Relaxed surfaces of Co4SP3 (Pm)

Miller indices refer to the conventional cell with roughly a = 5.0 Å, b = 3.3 Å, c = 5.6 Å, beta = 90.0°. A slab's termination, or an adsorbate's site, needn't be the most stable one. Unless it was free, the lattice is the bulk crystal's, which may come from another functional.

A (001) slab (16 Co, 12 P and 4 S atoms, net moment 3.1 μB), relaxed in r2SCAN+rVV10 with the first 12 atoms held:
32
Lattice="5.0189 0 0 0 6.5822 0 0 0 24.2703" pbc="T T F"
Co 0.015 1.646 10.436
Co 0.015 4.937 10.436
Co 2.495 1.646 10.925
Co 2.495 4.937 10.925
S 4.002 0 11.66
S 4.002 3.291 11.66
P 1.065 1.646 12.61
P 1.065 4.937 12.61
Co 2.508 0 13.28
Co 2.508 3.291 13.28
Co 0.018 0 13.76
Co 0.018 3.291 13.76
P 1 1.646 6.948
P 1.586 4.937 7.043
Co 2.547 0.256 7.905
Co 2.547 3.035 7.905
Co 0.142 3.581 8.121
Co 0.142 6.292 8.121
P 4.149 1.646 8.432
P 3.513 4.937 8.7
P 1.515 0.022 9.783
P 1.515 3.269 9.783
P 3.484 1.646 14.433
P 3.49 4.937 14.436
P 1.441 0 15.458
P 1.441 3.291 15.458
Co 4.986 1.646 15.948
Co 4.991 4.937 15.958
Co 2.565 1.646 16.348
Co 2.57 4.937 16.356
S 4.032 0 17.245
S 4.032 3.291 17.245

A (011) slab (16 Co, 12 P and 4 S atoms, net moment 4.1 μB), relaxed in r2SCAN+rVV10 with the first 12 atoms held:
32
Lattice="5.0189 0 0 0.0185 6.4958 0 0 0 24.4334" pbc="T T F"
Co 0.015 0.136 10.647
Co 2.508 3.421 10.669
Co 2.495 0.557 10.894
Co 0.018 3.836 10.913
P 1.065 2.011 11.749
P 1.527 5.216 11.724
S 4.002 0.358 12.686
P 3.518 3.604 12.685
Co 2.508 1.754 13.506
Co 0.033 4.964 13.484
Co 0.018 2.169 13.75
Co 2.513 5.386 13.732
S 4.079 3.658 7.003
P 3.429 0.333 7.076
Co 5.001 1.712 7.984
Co 2.563 4.944 8.021
Co 2.564 2.242 8.109
Co 4.983 5.471 8.182
P 1.57 0.321 8.786
P 1.003 3.613 8.821
S 3.968 2.001 9.897
P 3.554 5.249 9.879
P 1.487 3.574 14.521
P 1.114 0.361 14.552
P 3.461 2.001 15.649
S 4.075 5.237 15.644
Co 2.457 0.076 16.262
Co 0.089 3.343 16.257
Co 0.047 0.634 16.366
Co 2.499 3.901 16.382
P 1.582 1.984 17.321
P 1.011 5.234 17.381

A (101) slab (12 Co, 9 P and 3 S atoms, net moment 4.2 μB), relaxed in r2SCAN+rVV10 with the first 10 atoms held:
24
Lattice="3.2911 0 0 0 7.5079 0 0 0 24.3668" pbc="T T F"
P 0 0.669 9.869
P 1.646 2.669 10.754
Co 1.646 0.458 11.38
Co 0 4.201 11.422
P 1.646 5.756 11.437
Co 1.646 2.514 12.949
S 0 0.914 12.995
Co 0 6.218 12.958
P 0 4.012 13.613
P 1.646 6.012 14.497
P 1.646 6.841 7.062
P 1.646 2.368 7.451
Co 0 0.786 7.766
Co 1.646 4.589 7.823
S 0 5.038 9.117
Co 0 2.842 9.256
Co 1.646 6.685 9.273
Co 0 0.022 15.072
Co 1.646 3.846 15.123
P 1.646 1.62 15.266
Co 0 2.068 16.544
Co 1.646 5.926 16.639
S 0 4.244 16.936
P 0 7.391 17.274

A (10-1) slab (12 Co, 9 P and 3 S atoms, net moment 3.7 μB), relaxed in r2SCAN+rVV10 with the first 10 atoms held:
24
Lattice="3.2911 0 0 0 7.5325 0 0 0 24.3022" pbc="T T F"
S 0 3.11 9.829
P 1.646 1.011 10.741
P 1.646 5.529 11.329
Co 1.646 3.33 11.415
Co 0 7.081 11.366
Co 1.646 1.308 12.932
Co 0 5.032 12.925
P 0 2.833 12.976
S 0 7.286 13.561
P 1.646 5.187 14.473
P 1.646 4.497 7.04
P 1.646 1.39 7.436
Co 0 3.001 7.75
Co 1.646 6.727 7.828
Co 0 0.922 9.245
Co 1.646 4.627 9.248
P 0 6.225 9.151
P 1.646 2.142 15.109
Co 0 3.73 15.057
Co 1.646 7.446 15.098
Co 0 1.652 16.464
Co 1.646 5.392 16.569
P 0 6.982 16.808
S 0 3.915 17.266
